Relaxed point defects in La2W2O9 (P-1)

Each is one defect in a periodic cell, named by the atoms that it adds and removes. Nearby atoms may have rearranged, and its site needn't be the most stable one. Unless it was free, the lattice is the bulk crystal's, which may come from another functional.

One interstitial Ni atom (La12NiO54W12, charge +2), loosely relaxed in r2SCAN:
79
Lattice="-6.431 7.2459 -0.0226 -7.8719 -2.4204 -6.8572 -6.8417 -4.8847 6.8555" pbc="T T T"
O -12.798 3.62 -6.15
O -7.57 -1.145 -5.368
La -9.949 -0.673 -5.229
La -13.519 1.313 -5.063
W -12.603 5.037 -4.997
O -11.013 1.614 -4.862
O -15.374 3.05 -4.455
O -5.292 -0.727 -4.057
O -12.39 -0.759 -3.935
O -15.347 0.475 -3.439
O -8.464 0.66 -3.391
O -13.068 4.268 -3.45
O -9.621 -1.721 -2.934
O -13.043 1.712 -2.432
O -6.051 1.715 -2.385
O -17.768 0.404 -2.08
O -10.965 -4.112 -2.001
W -8.955 -0.279 -1.971
O -10.287 3.114 -1.957
La -4.908 -1.741 -1.864
W -15.803 -0.287 -1.884
O -10.789 0.382 -1.881
O -3.762 0.443 -1.857
La -7.758 3.631 -1.908
La -8.455 -3.802 -1.795
La -12.027 -1.822 -1.642
O -14.402 -1.343 -1.492
O -7.363 -1.151 -1.476
W -12.222 -5.286 -1.415
W -11.643 2.081 -1.355
W -4.588 2.084 -1.375
O -15.611 1.137 -0.74
O -12.55 3.581 -0.662
O -5.552 3.612 -0.668
O -13.175 -3.794 -0.63
O -8.583 0.911 -0.492
O -9.768 -1.724 -0.427
O -9.1 5.702 -0.392
O -16.82 -1.423 -0.291
Ni -7.058 -0.034 -0.012
O -11.995 -5.945 0.292
O -11.447 1.471 0.373
O -4.325 1.645 0.421
O -5.539 -0.968 0.469
O -15.649 -3.589 0.618
O -7.985 3.592 0.637
O -8.555 -3.695 0.667
O -12.553 -1.277 0.683
W -8.896 5.08 1.327
W -9.515 -2.164 1.373
W -16.594 -2.097 1.407
O -6.755 1.064 1.453
O -13.795 1.114 1.563
La -16.219 1.61 1.699
O -10.339 -0.522 1.849
La -13.368 -3.591 1.854
O -3.337 -0.46 1.88
W -12.341 0.105 1.874
La -9.197 1.662 1.863
La -12.773 3.519 1.875
O -10.252 4.046 1.931
O -10.792 -3.274 2.001
W -5.152 0.204 1.964
O -17.487 -0.545 2.059
O -8.057 -1.804 2.388
O -15.131 -1.743 2.412
O -11.493 1.568 2.859
O -8.226 -4.246 3.449
O -12.715 -0.727 3.402
O -5.652 -0.732 3.386
O -15.888 0.705 3.976
O -8.813 0.65 4.057
O -5.814 -3.216 4.434
O -10.154 -1.693 4.85
W -8.605 -5.077 4.976
La -7.578 -1.376 4.99
La -11.16 0.662 5.133
O -13.588 1.152 5.269
O -8.386 -3.695 6.167

One interstitial Ni atom (La12NiO54W12, charge +4), loosely relaxed in r2SCAN:
79
Lattice="-6.431 7.2459 -0.0226 -7.8719 -2.4204 -6.8572 -6.8417 -4.8847 6.8555" pbc="T T T"
O -12.804 3.627 -6.274
O -7.61 -1.254 -5.281
W -12.371 4.982 -5.258
La -10.061 -0.724 -5.159
La -13.596 1.11 -5.063
O -11.057 1.661 -4.865
O -15.306 3.009 -4.466
O -12.327 -0.838 -3.993
O -5.71 -0.631 -3.812
O -13.07 4.369 -3.56
Ni -7.457 -1.207 -3.434
O -8.283 0.463 -3.326
O -15.425 0.567 -3.337
O -9.202 -1.787 -3.058
O -13.001 1.692 -2.537
O -6.038 1.806 -2.419
O -11.018 -4.069 -2.07
O -10.707 0.365 -2.105
O -10.284 3.161 -2.024
O -17.848 0.402 -1.856
O -3.734 0.47 -1.921
La -14.867 3.323 -1.95
La -12.128 -1.747 -1.75
W -15.86 -0.26 -1.816
La -7.743 3.71 -1.824
La -4.85 -1.699 -1.712
O -7.3 -1.158 -1.585
W -8.972 -0.159 -1.63
W -12.247 -5.206 -1.418
O -14.455 -1.315 -1.431
W -11.627 2.116 -1.441
W -4.586 2.089 -1.401
O -15.65 1.179 -0.673
O -12.566 3.535 -0.728
O -5.495 3.626 -0.661
O -13.171 -3.789 -0.569
O -8.545 1.191 -0.604
O -9.747 -1.501 -0.467
O -9.044 5.723 -0.402
O -16.841 -1.428 -0.228
O -11.347 1.388 0.208
O -12.001 -5.824 0.448
O -4.424 1.516 0.369
O -8.578 -3.53 0.56
O -12.528 -1.242 0.637
O -7.974 3.615 0.629
O -15.62 -3.589 0.685
O -5.492 -1.256 0.682
W -16.557 -2.176 1.41
W -9.502 -2.108 1.4
O -13.728 1.241 1.408
W -8.885 5.15 1.37
O -6.766 1.142 1.56
La -16.055 1.681 1.714
O -10.328 -0.465 1.811
W -12.317 0.192 1.786
La -9.136 1.738 1.829
La -12.686 3.717 1.829
La -13.315 -3.384 1.915
O -3.301 -0.474 1.91
W -5.315 0.135 1.878
O -10.178 4.037 1.99
O -10.734 -3.241 2.054
O -17.486 -0.429 2.09
O -8.093 -1.762 2.442
O -15.18 -1.75 2.502
O -11.458 1.633 2.756
O -12.747 -0.643 3.305
O -8.154 -4.212 3.425
O -5.725 -0.676 3.421
O -15.853 0.773 3.958
O -8.85 0.715 4.077
O -5.783 -3.129 4.396
O -10.134 -1.682 4.834
W -8.564 -5.026 4.967
La -7.623 -1.373 4.987
La -11.17 0.619 5.003
O -13.543 1.213 5.26
O -8.383 -3.634 6.163

One interstitial Ni atom (La12NiO54W12), loosely relaxed in r2SCAN:
79
Lattice="-6.431 7.2459 -0.0226 -7.8719 -2.4204 -6.8572 -6.8417 -4.8847 6.8555" pbc="T T T"
O -12.838 3.852 -6.425
O -7.551 -0.94 -5.214
La -10.035 -0.622 -5.038
La -13.594 1.21 -4.995
W -12.528 5.13 -5.02
O -11.061 1.693 -4.877
O -15.322 3.064 -4.404
O -12.327 -0.735 -3.994
O -5.242 -0.703 -3.969
O -13.002 4.206 -3.573
O -15.453 0.603 -3.376
O -8.407 0.786 -3.3
O -9.621 -1.625 -2.877
O -5.972 1.64 -2.37
O -13.08 1.729 -2.425
O -10.931 -4.094 -2.004
O -10.324 3.162 -2.033
W -15.849 -0.251 -1.854
O -17.852 0.403 -1.911
O -10.795 0.433 -1.882
O -3.626 0.45 -1.88
La -7.76 3.469 -1.898
La -8.382 -3.626 -1.839
La -11.973 -1.759 -1.806
La -4.895 -1.708 -1.764
W -8.779 -0.192 -1.848
O -7.318 -1.207 -1.597
O -14.412 -1.29 -1.548
W -12.219 -5.201 -1.392
W -4.51 2.041 -1.382
W -11.624 2.072 -1.407
O -13.194 -3.693 -0.663
O -12.559 3.605 -0.688
O -15.659 1.064 -0.61
O -8.615 1.102 -0.568
O -5.468 3.534 -0.637
O -16.815 -1.571 -0.395
O -9.659 -1.641 -0.404
O -9.104 5.714 -0.359
Ni -14.714 -7.005 0.159
O -11.981 -5.674 0.401
O -4.302 1.507 0.391
O -11.427 1.568 0.375
O -12.468 -1.164 0.512
O -15.648 -3.61 0.646
O -5.46 -1.118 0.606
O -8.533 -3.669 0.681
O -7.942 3.663 0.654
W -16.584 -2.108 1.355
W -9.472 -2.131 1.385
W -8.893 5.169 1.403
O -6.723 1.241 1.53
O -13.785 1.113 1.566
La -13.316 -3.542 1.844
O -10.286 -0.485 1.837
W -12.31 0.116 1.809
W -5.282 0.205 1.838
La -16.178 1.662 1.796
La -9.144 1.711 1.778
La -12.722 3.553 1.845
O -17.464 -0.487 1.873
O -10.775 -3.212 2.016
O -3.285 -0.446 1.958
O -10.19 4.051 1.993
O -15.126 -1.696 2.345
O -8.025 -1.799 2.422
O -11.497 1.564 2.849
O -12.652 -0.908 3.228
O -5.682 -0.635 3.366
O -8.082 -4.313 3.556
O -15.901 0.665 4.002
O -8.819 0.71 3.983
O -5.782 -3.096 4.398
O -10.073 -1.716 4.854
W -8.505 -5.208 5.046
La -7.553 -1.258 4.966
La -11.164 0.6 5.049
O -13.596 0.749 5.04
O -8.338 -3.769 6.298

One interstitial Ni atom (La12NiO54W12, charge -2), loosely relaxed in r2SCAN:
79
Lattice="-6.431 7.2459 -0.0226 -7.8719 -2.4204 -6.8572 -6.8417 -4.8847 6.8555" pbc="T T T"
Ni -7.922 -2.147 -6.686
O -12.865 3.852 -6.431
O -7.592 -0.978 -5.151
La -10.028 -0.597 -5.035
La -13.591 1.202 -4.979
O -11.095 1.669 -4.962
W -12.493 5.121 -5.037
O -15.306 3.078 -4.413
O -12.339 -0.736 -4
O -5.224 -0.688 -3.985
O -12.974 4.225 -3.515
O -15.463 0.613 -3.382
O -8.437 0.826 -3.296
O -9.618 -1.618 -2.871
O -9.067 5.529 -2.854
O -5.986 1.64 -2.367
O -13.104 1.726 -2.398
O -17.839 0.42 -2.001
O -10.311 3.16 -2.003
O -10.889 -4.077 -1.947
La -8.363 -3.576 -1.874
O -10.793 0.444 -1.899
O -3.638 0.448 -1.896
La -7.748 3.489 -1.929
La -11.976 -1.764 -1.81
La -4.912 -1.735 -1.802
W -15.871 -0.257 -1.839
W -8.8 -0.163 -1.841
O -14.377 -1.273 -1.611
O -7.319 -1.17 -1.607
W -12.213 -5.206 -1.401
W -4.519 2.037 -1.387
W -11.642 2.082 -1.394
O -13.183 -3.632 -0.677
O -12.554 3.632 -0.664
O -15.682 1.02 -0.557
O -5.475 3.541 -0.643
O -8.625 1.107 -0.543
O -16.781 -1.594 -0.419
O -9.644 -1.627 -0.402
O -9.097 5.712 -0.371
O -12.026 -5.689 0.396
O -4.319 1.501 0.383
O -11.432 1.572 0.386
O -12.441 -1.12 0.487
O -15.629 -3.678 0.649
O -5.458 -1.105 0.577
O -7.943 3.654 0.646
O -8.531 -3.676 0.683
W -16.56 -2.098 1.364
W -9.47 -2.131 1.383
W -8.877 5.179 1.397
O -6.729 1.225 1.546
O -13.785 1.112 1.597
La -13.365 -3.613 1.793
O -10.261 -0.476 1.849
W -12.292 0.126 1.808
W -5.274 0.193 1.833
La -16.19 1.649 1.8
La -9.138 1.739 1.806
La -12.73 3.56 1.88
O -10.784 -3.211 1.99
O -17.482 -0.534 1.959
O -3.293 -0.447 1.966
O -10.201 4.066 1.97
O -15.057 -1.687 2.293
O -8.017 -1.818 2.428
O -11.487 1.579 2.853
O -12.599 -0.909 3.231
O -5.667 -0.677 3.347
O -8.113 -4.317 3.555
O -8.817 0.693 3.98
O -5.828 -3.111 4.445
O -10.068 -1.717 4.874
La -7.525 -1.227 5.023
O -13.587 0.73 4.992
W -8.508 -5.218 5.058
La -11.154 0.608 5.055
O -8.354 -3.794 6.318

One interstitial Ni atom (La12NiO54W12, charge -1, atomic moments summing to 0.9 μB), loosely relaxed in r2SCAN:
79
Lattice="-6.431 7.2459 -0.0226 -7.8719 -2.4204 -6.8572 -6.8417 -4.8847 6.8555" pbc="T T T"
Ni -7.912 -2.138 -6.695
O -12.865 3.851 -6.425
O -7.576 -0.962 -5.18
La -10.029 -0.601 -5.038
La -13.584 1.207 -4.988
W -12.508 5.123 -5.028
O -11.092 1.673 -4.95
O -15.321 3.066 -4.404
O -12.333 -0.744 -3.997
O -5.233 -0.689 -3.98
O -13 4.226 -3.533
O -15.457 0.609 -3.375
O -8.432 0.81 -3.29
O -9.621 -1.618 -2.872
O -9.064 5.537 -2.851
O -5.978 1.635 -2.368
O -13.084 1.735 -2.416
O -10.905 -4.087 -1.967
O -17.843 0.408 -1.973
O -10.32 3.159 -2.021
La -8.376 -3.599 -1.866
O -10.802 0.438 -1.881
O -3.633 0.447 -1.878
La -7.747 3.491 -1.93
La -11.973 -1.764 -1.805
La -4.905 -1.714 -1.793
W -15.856 -0.257 -1.843
W -8.788 -0.179 -1.839
O -14.382 -1.275 -1.587
O -7.318 -1.185 -1.594
W -12.212 -5.21 -1.397
W -4.52 2.038 -1.383
W -11.629 2.079 -1.396
O -13.184 -3.658 -0.676
O -12.554 3.612 -0.677
O -15.671 1.041 -0.58
O -5.475 3.537 -0.643
O -8.628 1.096 -0.544
O -16.791 -1.579 -0.416
O -9.654 -1.636 -0.403
O -9.094 5.716 -0.368
O -12.006 -5.689 0.395
O -4.315 1.507 0.387
O -11.429 1.57 0.383
O -12.457 -1.141 0.5
O -5.457 -1.106 0.584
O -7.945 3.667 0.645
O -15.629 -3.658 0.652
O -8.531 -3.671 0.681
W -16.569 -2.097 1.364
W -9.466 -2.133 1.385
W -8.885 5.175 1.395
O -6.726 1.234 1.538
O -13.781 1.114 1.592
La -13.356 -3.582 1.814
O -10.274 -0.479 1.837
W -12.299 0.117 1.813
W -5.282 0.199 1.835
La -16.189 1.649 1.799
La -9.139 1.726 1.799
O -17.489 -0.512 1.946
O -3.283 -0.45 1.947
La -12.726 3.558 1.873
O -10.776 -3.211 2.003
O -10.193 4.062 1.984
O -15.076 -1.684 2.311
O -8.022 -1.806 2.426
O -11.488 1.572 2.851
O -12.617 -0.913 3.233
O -5.673 -0.666 3.348
O -8.106 -4.308 3.553
O -8.811 0.698 3.98
O -5.81 -3.109 4.428
O -10.075 -1.72 4.861
La -7.537 -1.246 5.015
O -13.588 0.743 4.997
W -8.504 -5.208 5.051
La -11.152 0.604 5.058
O -8.342 -3.776 6.304

One interstitial Ni atom (La12NiO54W12, charge +1, atomic moments summing to 1 μB), loosely relaxed in r2SCAN:
79
Lattice="-6.431 7.2459 -0.0226 -7.8719 -2.4204 -6.8572 -6.8417 -4.8847 6.8555" pbc="T T T"
O -12.761 3.668 -6.217
O -7.585 -1.178 -5.317
La -9.981 -0.696 -5.151
La -13.564 1.245 -5.041
W -12.584 5.03 -5.008
O -11.024 1.63 -4.86
O -15.342 3.074 -4.472
O -12.322 -0.784 -3.976
O -5.289 -0.752 -4.013
O -12.997 4.199 -3.478
O -15.436 0.59 -3.396
O -8.408 0.63 -3.366
O -9.621 -1.716 -2.886
O -13.062 1.674 -2.424
O -6.044 1.737 -2.428
O -10.967 -4.101 -2.004
O -17.836 0.404 -1.963
O -10.307 3.13 -1.996
W -15.842 -0.255 -1.875
W -8.879 -0.276 -1.914
O -10.777 0.397 -1.916
O -3.767 0.439 -1.893
La -7.778 3.634 -1.885
La -8.42 -3.773 -1.812
La -4.904 -1.769 -1.824
La -12.017 -1.773 -1.724
O -14.407 -1.287 -1.548
O -7.357 -1.241 -1.477
W -12.249 -5.231 -1.402
W -11.63 2.052 -1.389
W -4.591 2.074 -1.4
O -13.202 -3.715 -0.662
O -15.654 1.124 -0.676
O -12.568 3.549 -0.679
O -5.548 3.59 -0.662
O -8.62 0.986 -0.524
O -9.784 -1.65 -0.4
O -16.791 -1.55 -0.355
O -9.098 5.707 -0.4
Ni -7 -0.04 0.1
O -12.043 -5.791 0.353
O -11.425 1.477 0.355
O -4.343 1.581 0.385
O -15.635 -3.632 0.645
O -12.558 -1.211 0.65
O -5.456 -1.167 0.573
O -7.989 3.625 0.63
O -8.562 -3.64 0.658
W -16.586 -2.121 1.396
W -9.536 -2.126 1.383
W -8.906 5.135 1.354
O -13.8 1.178 1.538
O -6.733 1.26 1.518
La -16.219 1.664 1.728
La -13.367 -3.633 1.836
La -9.21 1.711 1.815
O -17.431 -0.512 1.944
O -10.358 -0.495 1.888
O -3.315 -0.453 1.898
W -12.359 0.152 1.856
W -5.23 0.199 1.887
La -12.765 3.598 1.853
O -10.815 -3.243 1.995
O -10.222 4.059 1.978
O -15.127 -1.778 2.411
O -8.077 -1.775 2.407
O -11.506 1.617 2.843
O -5.721 -0.681 3.348
O -12.747 -0.685 3.385
O -8.222 -4.232 3.46
O -15.878 0.703 3.971
O -8.832 0.703 4.01
O -5.835 -3.155 4.438
O -10.152 -1.697 4.84
W -8.601 -5.074 4.987
La -7.598 -1.303 5.005
La -11.17 0.654 5.095
O -13.58 1.159 5.275
O -8.409 -3.707 6.19

One interstitial Ni atom (La12NiO54W12, charge +3, atomic moments summing to 1 μB), loosely relaxed in r2SCAN:
79
Lattice="-6.431 7.2459 -0.0226 -7.8719 -2.4204 -6.8572 -6.8417 -4.8847 6.8555" pbc="T T T"
O -12.81 3.612 -6.141
O -7.573 -1.137 -5.376
La -9.927 -0.658 -5.281
La -13.509 1.357 -5.068
W -12.614 5.039 -5.001
O -11.009 1.609 -4.872
O -15.39 3.05 -4.475
O -12.397 -0.735 -3.895
O -15.329 0.472 -3.437
O -8.486 0.66 -3.4
O -13.085 4.275 -3.449
O -9.591 -1.76 -2.967
O -13.02 1.701 -2.413
O -6.073 1.698 -2.328
O -17.753 0.412 -2.109
O -10.97 -4.11 -1.992
W -9.007 -0.316 -2.026
La -4.896 -1.745 -1.911
W -15.796 -0.29 -1.883
O -10.759 0.378 -1.858
O -10.268 3.108 -1.94
La -7.747 3.668 -1.925
O -3.769 0.449 -1.841
La -14.9 3.392 -1.816
La -12.049 -1.844 -1.58
O -14.404 -1.357 -1.488
O -7.351 -1.103 -1.484
W -12.224 -5.297 -1.421
W -4.59 2.097 -1.362
W -11.644 2.11 -1.327
O -15.601 1.139 -0.746
O -12.542 3.6 -0.658
O -5.548 3.63 -0.662
O -13.175 -3.809 -0.62
O -9.765 -1.745 -0.445
O -8.544 0.828 -0.434
O -9.098 5.708 -0.405
O -16.819 -1.396 -0.278
Ni -7.055 -0.038 -0.004
O -12.001 -5.982 0.274
O -5.566 -0.901 0.423
O -11.443 1.464 0.38
O -4.339 1.663 0.44
O -15.646 -3.574 0.611
O -7.996 3.569 0.629
O -8.559 -3.71 0.658
O -12.56 -1.3 0.704
W -8.893 5.056 1.299
W -9.517 -2.176 1.358
W -16.596 -2.087 1.413
O -6.762 1.024 1.475
O -13.787 1.101 1.576
La -16.224 1.607 1.674
O -10.336 -0.527 1.832
La -13.368 -3.58 1.862
O -3.354 -0.457 1.857
W -12.336 0.09 1.889
La -9.212 1.667 1.905
La -12.788 3.494 1.897
O -10.27 4.058 1.912
O -10.792 -3.28 2.002
W -5.102 0.239 2.018
O -17.501 -0.55 2.081
O -8.036 -1.781 2.328
O -15.133 -1.738 2.422
O -12.138 -5.609 2.785
O -11.491 1.556 2.868
O -8.248 -4.223 3.432
O -12.698 -0.745 3.416
O -5.626 -0.738 3.392
O -15.889 0.724 3.962
O -8.81 0.647 4.067
O -5.815 -3.223 4.426
O -10.157 -1.684 4.85
W -8.613 -5.054 4.96
La -7.578 -1.382 4.987
La -11.156 0.674 5.155
O -13.595 1.175 5.252
O -8.386 -3.665 6.144

One interstitial Na atom (La12NaO54W12, charge +1), loosely relaxed in r2SCAN:
79
Lattice="-6.431 7.2459 -0.0226 -7.8719 -2.4204 -6.8572 -6.8417 -4.8847 6.8555" pbc="T T T"
O -12.734 3.64 -6.199
O -7.554 -1.226 -5.248
La -9.987 -0.75 -5.105
La -13.563 1.227 -5.022
W -12.539 4.987 -4.978
O -11.063 1.586 -4.82
O -15.309 3.124 -4.477
O -12.311 -0.78 -4.014
O -5.256 -0.783 -3.97
O -12.921 4.137 -3.459
O -15.491 0.689 -3.432
O -8.435 0.665 -3.4
O -9.646 -1.672 -2.848
O -13.089 1.682 -2.366
O -6.019 1.711 -2.427
O -10.939 -4.102 -1.956
W -15.926 -0.209 -1.967
O -3.715 0.45 -1.956
O -10.331 3.165 -2.04
W -8.786 -0.204 -1.872
O -17.861 0.41 -1.89
O -10.788 0.427 -1.867
La -7.759 3.578 -1.865
La -8.384 -3.642 -1.837
La -11.951 -1.748 -1.804
La -4.91 -1.731 -1.726
O -14.456 -1.252 -1.63
O -7.326 -1.215 -1.599
W -11.613 2.068 -1.391
W -4.559 2.057 -1.406
W -12.259 -5.178 -1.344
O -8.575 1.154 -0.668
O -12.566 3.59 -0.666
O -5.514 3.564 -0.657
O -13.19 -3.662 -0.618
O -15.687 1.003 -0.591
O -16.779 -1.655 -0.353
O -9.66 -1.567 -0.368
O -9.122 5.723 -0.382
O -4.367 1.485 0.344
O -12.055 -5.747 0.409
Na -14.447 -0.601 0.412
O -11.362 1.599 0.395
O -12.38 -1.068 0.582
O -7.94 3.666 0.618
O -15.657 -3.696 0.671
O -8.563 -3.644 0.676
O -5.506 -1.178 0.662
W -16.622 -2.195 1.404
W -9.491 -2.111 1.393
W -8.893 5.17 1.375
O -13.736 1.141 1.572
O -6.739 1.227 1.56
La -9.124 1.728 1.686
La -16.233 1.727 1.82
La -12.716 3.659 1.826
La -13.351 -3.763 1.907
O -17.387 -0.522 1.902
O -3.32 -0.472 1.934
O -10.256 -0.447 1.917
W -12.207 0.217 1.917
W -5.306 0.18 1.873
O -10.81 -3.196 2.001
O -10.171 4.047 1.988
O -15.083 -1.763 2.292
O -8.04 -1.785 2.427
O -11.435 1.665 2.882
O -12.654 -0.693 3.387
O -5.696 -0.668 3.396
O -8.155 -4.257 3.482
O -15.853 0.681 3.987
O -8.863 0.737 3.984
O -5.825 -3.122 4.485
O -10.108 -1.698 4.871
W -8.565 -5.103 5.003
La -7.592 -1.272 5.001
La -11.168 0.635 5.134
O -13.566 1.095 5.305
O -8.385 -3.771 6.234

One interstitial Na atom (La12NaO54W12, charge -1), loosely relaxed in r2SCAN:
79
Lattice="-6.431 7.2459 -0.0226 -7.8719 -2.4204 -6.8572 -6.8417 -4.8847 6.8555" pbc="T T T"
O -12.77 3.674 -6.226
O -7.602 -1.232 -5.224
La -10.002 -0.667 -5.07
La -13.605 1.256 -4.98
W -12.557 5.005 -4.992
O -11.044 1.661 -4.856
O -15.327 3.106 -4.448
O -5.291 -0.761 -3.989
O -12.343 -0.731 -3.99
O -12.899 4.104 -3.475
O -15.568 0.633 -3.412
O -8.437 0.672 -3.416
O -9.677 -1.668 -2.852
O -6.066 1.713 -2.369
O -13.159 1.685 -2.249
O -10.957 -4.109 -1.968
O -17.952 0.392 -1.961
O -10.792 0.486 -2.017
O -10.26 3.257 -1.955
W -16.003 -0.272 -1.926
W -8.841 -0.179 -1.863
O -3.747 0.478 -1.919
La -7.785 3.639 -1.873
La -8.376 -3.534 -1.82
La -11.943 -1.775 -1.811
La -4.955 -1.696 -1.732
O -14.453 -1.179 -1.594
O -7.348 -1.214 -1.642
W -12.282 -5.194 -1.374
W -11.576 2.116 -1.419
W -4.605 2.084 -1.37
O -13.208 -3.647 -0.654
O -12.551 3.675 -0.661
O -15.841 1.007 -0.592
O -8.635 1.139 -0.617
O -5.54 3.605 -0.606
O -16.827 -1.642 -0.406
O -9.689 -1.552 -0.385
Na -13.783 0.53 -0.381
O -9.116 5.774 -0.344
O -11.45 1.547 0.35
O -12.117 -5.756 0.382
O -4.378 1.53 0.388
O -15.639 -3.673 0.641
O -8.577 -3.708 0.643
O -12.495 -1.052 0.566
O -5.495 -1.08 0.626
O -7.979 3.673 0.644
W -16.576 -2.129 1.374
W -9.509 -2.116 1.386
W -8.927 5.189 1.4
O -6.768 1.266 1.576
O -13.794 1.175 1.666
La -9.183 1.715 1.711
La -16.245 1.708 1.797
La -12.783 3.604 1.802
La -13.389 -3.694 1.875
O -10.864 -3.237 1.909
O -17.411 -0.499 1.896
W -12.247 0.165 1.936
W -5.323 0.228 1.877
O -10.351 -0.526 2.017
O -3.33 -0.446 1.988
O -10.229 4.063 1.965
O -8.002 -1.757 2.334
O -15.089 -1.743 2.336
O -11.462 1.657 2.847
O -5.713 -0.622 3.406
O -8.233 -4.173 3.498
O -12.704 -0.708 3.457
O -15.885 0.729 4.014
O -8.888 0.687 3.967
O -5.883 -3.097 4.471
O -10.138 -1.692 4.891
W -8.611 -5.046 5.014
La -7.598 -1.296 5.015
La -11.209 0.617 5.122
O -13.591 1.165 5.29
O -8.409 -3.711 6.247

One interstitial Na atom (La12NaO54W12, atomic moments summing to 0.9 μB), loosely relaxed in r2SCAN:
79
Lattice="-6.431 7.2459 -0.0226 -7.8719 -2.4204 -6.8572 -6.8417 -4.8847 6.8555" pbc="T T T"
O -12.774 3.672 -6.216
O -7.601 -1.227 -5.234
La -10.012 -0.68 -5.079
La -13.603 1.26 -4.981
W -12.568 5.01 -4.989
O -11.033 1.664 -4.834
O -15.335 3.109 -4.438
O -5.29 -0.765 -3.987
O -12.344 -0.733 -3.991
O -12.906 4.11 -3.478
O -15.564 0.64 -3.405
O -8.429 0.671 -3.41
O -9.672 -1.665 -2.856
O -6.052 1.713 -2.38
O -13.146 1.686 -2.26
O -10.964 -4.112 -1.977
O -10.794 0.471 -1.989
O -10.266 3.253 -1.977
W -15.995 -0.268 -1.93
W -8.828 -0.18 -1.871
O -17.95 0.387 -1.933
O -3.747 0.473 -1.906
La -7.794 3.628 -1.86
La -8.385 -3.549 -1.829
La -11.946 -1.776 -1.815
La -4.948 -1.692 -1.726
O -14.462 -1.186 -1.587
O -7.352 -1.214 -1.629
W -12.285 -5.192 -1.372
W -11.568 2.117 -1.415
W -4.598 2.081 -1.37
O -13.21 -3.658 -0.653
O -12.551 3.659 -0.669
O -15.832 1.012 -0.596
O -8.625 1.144 -0.632
O -5.541 3.589 -0.614
O -16.832 -1.648 -0.405
O -9.699 -1.55 -0.386
Na -13.773 0.527 -0.39
O -9.116 5.768 -0.345
O -12.114 -5.75 0.382
O -4.373 1.529 0.387
O -11.439 1.553 0.35
O -15.639 -3.655 0.649
O -8.575 -3.689 0.646
O -12.505 -1.056 0.577
O -5.506 -1.087 0.633
O -7.974 3.68 0.65
W -16.582 -2.131 1.375
W -9.516 -2.117 1.379
W -8.926 5.189 1.401
O -6.766 1.272 1.572
O -13.781 1.181 1.655
La -9.178 1.715 1.705
La -16.244 1.707 1.798
La -12.773 3.623 1.807
La -13.379 -3.683 1.878
O -10.858 -3.232 1.924
O -17.408 -0.492 1.864
W -12.262 0.163 1.948
W -5.33 0.226 1.878
O -10.353 -0.503 1.984
O -3.337 -0.447 1.979
O -10.224 4.061 1.971
O -8.023 -1.756 2.348
O -15.108 -1.747 2.354
O -11.467 1.649 2.854
O -12.712 -0.719 3.447
O -5.723 -0.621 3.406
O -8.225 -4.179 3.499
O -15.883 0.73 4.013
O -8.89 0.695 3.967
O -5.869 -3.097 4.459
O -10.149 -1.692 4.875
W -8.601 -5.05 5.013
La -7.607 -1.301 5.007
La -11.209 0.624 5.134
O -13.589 1.158 5.293
O -8.405 -3.708 6.24

One interstitial B atom (BLa12O54W12, charge +3), loosely relaxed in r2SCAN:
79
Lattice="-6.431 7.2459 -0.0226 -7.8719 -2.4204 -6.8572 -6.8417 -4.8847 6.8555" pbc="T T T"
O -12.799 3.667 -6.214
O -7.603 -1.167 -5.277
La -9.964 -0.698 -5.268
La -13.561 1.401 -5.067
W -12.612 5.022 -4.996
O -11.015 1.627 -4.839
O -15.44 3.137 -4.54
O -5.307 -0.757 -4.012
O -12.2 -0.769 -3.885
O -13.029 4.139 -3.489
O -15.435 0.747 -3.303
O -8.41 0.654 -3.27
O -9.524 -1.779 -2.977
O -12.997 1.627 -2.335
O -6.069 1.713 -2.345
O -11.003 -4.098 -2.004
W -9.02 -0.366 -1.976
O -17.832 0.421 -1.97
O -10.255 3.103 -1.954
La -4.828 -1.755 -1.925
W -15.842 -0.223 -1.857
La -7.742 3.719 -1.935
O -10.655 0.401 -1.763
O -3.771 0.459 -1.821
La -14.932 3.328 -1.838
La -12.086 -1.818 -1.618
O -14.402 -1.253 -1.547
O -7.277 -1.282 -1.466
W -12.275 -5.247 -1.397
W -4.599 2.114 -1.373
W -11.649 2.168 -1.284
O -13.232 -3.727 -0.654
O -5.558 3.651 -0.677
O -15.667 1.13 -0.621
O -12.52 3.639 -0.633
O -9.772 -1.795 -0.482
O -9.098 5.655 -0.494
B -7.072 -0.451 -0.381
O -16.793 -1.527 -0.337
O -8.147 0.442 -0.265
O -12.075 -5.818 0.35
O -5.909 -0.615 0.317
O -11.39 1.491 0.39
O -4.351 1.727 0.441
O -8.037 3.599 0.604
O -8.541 -3.692 0.65
O -15.64 -3.629 0.657
O -12.565 -1.256 0.674
W -8.969 5.11 1.283
W -9.513 -2.174 1.352
W -16.588 -2.112 1.412
O -13.749 1.152 1.582
O -3.495 -0.491 1.674
La -16.222 1.641 1.703
O -10.325 -0.511 1.777
O -6.677 1.471 1.755
La -9.142 1.672 1.838
La -13.371 -3.621 1.863
W -12.314 0.106 1.882
O -10.289 4.04 1.908
O -10.792 -3.257 2.012
O -17.467 -0.529 1.983
W -5.246 0.41 1.977
La -12.778 3.488 1.971
O -8.053 -1.769 2.338
O -15.127 -1.77 2.425
O -11.452 1.561 2.865
O -5.717 -0.645 3.32
O -8.277 -4.183 3.45
O -12.682 -0.745 3.398
O -15.871 0.736 3.917
O -8.796 0.737 4.008
O -5.86 -3.164 4.436
O -10.158 -1.679 4.832
W -8.612 -5.044 4.972
La -7.607 -1.293 4.993
La -11.154 0.669 5.124
O -13.579 1.197 5.221
O -8.384 -3.681 6.173
